Relaxed surfaces of CaBiO2Cl (P21/m)

Miller indices refer to the conventional cell with roughly a = 6.3 Å, b = 5.5 Å, c = 5.6 Å, beta = 104.8°. A slab's termination, or an adsorbate's site, needn't be the most stable one. Unless it was free, the lattice is the bulk crystal's, which may come from another functional.

A (100) slab (6 Bi, 6 Ca, 6 Cl and 12 O atoms), relaxed in r2SCAN+rVV10:
30
Lattice="5.5099 0 0 0 5.6387 0 0 0 32.5445" pbc="T T F"
Cl 1.377 3.537 7.741
Ca 4.132 3.54 9.229
Bi 1.377 0.69 9.251
O 2.778 2.03 10.3
O 5.487 2.03 10.3
O 2.765 5.022 10.357
O 5.499 5.022 10.357
Bi 4.132 0.723 11.421
Ca 1.377 3.472 11.417
Cl 4.132 3.629 13.173
Cl 1.377 1.295 13.424
Ca 4.132 1.455 15.148
Bi 1.377 4.181 15.211
O 2.764 5.55 16.213
O 5.501 5.55 16.213
O 0.009 2.873 16.331
O 2.746 2.873 16.331
Bi 4.132 4.242 17.334
Ca 1.377 1.329 17.397
Cl 4.132 1.49 19.12
Cl 1.377 4.795 19.372
Bi 1.377 2.062 21.124
Ca 4.132 4.951 21.128
O 0.023 0.754 22.245
O 2.732 0.754 22.245
O 0.011 3.401 22.187
O 2.744 3.401 22.187
Bi 4.132 2.094 23.293
Ca 1.377 4.883 23.315
Cl 4.132 4.886 24.804

A (100) slab (6 Bi, 6 Ca, 6 Cl and 12 O atoms), relaxed in r2SCAN+rVV10:
30
Lattice="5.5099 0 0 0 5.6387 0 0 0 33.0517" pbc="T T F"
Cl 4.132 0.036 7.785
Bi 1.377 0.618 9.493
Ca 4.132 3.585 9.517
O 0.015 2.033 10.492
O 2.74 2.033 10.492
O 0.034 4.971 10.682
O 2.721 4.971 10.682
Bi 4.132 0.728 11.61
Ca 1.377 3.423 11.75
Cl 4.132 3.622 13.424
Cl 1.377 1.276 13.699
Ca 4.132 1.452 15.401
Bi 1.377 4.182 15.466
O 2.763 5.55 16.47
O 5.502 5.55 16.47
O 0.008 2.873 16.582
O 2.747 2.873 16.582
Bi 4.132 4.241 17.586
Ca 1.377 1.333 17.651
Cl 4.132 1.508 19.353
Cl 1.377 4.802 19.628
Ca 4.132 5.001 21.302
Bi 1.377 2.057 21.442
O 2.789 3.452 22.37
O 5.476 3.452 22.37
O 2.77 0.751 22.56
O 5.495 0.751 22.56
Ca 1.377 4.838 23.535
Bi 4.132 2.166 23.559
Cl 1.377 2.749 25.267
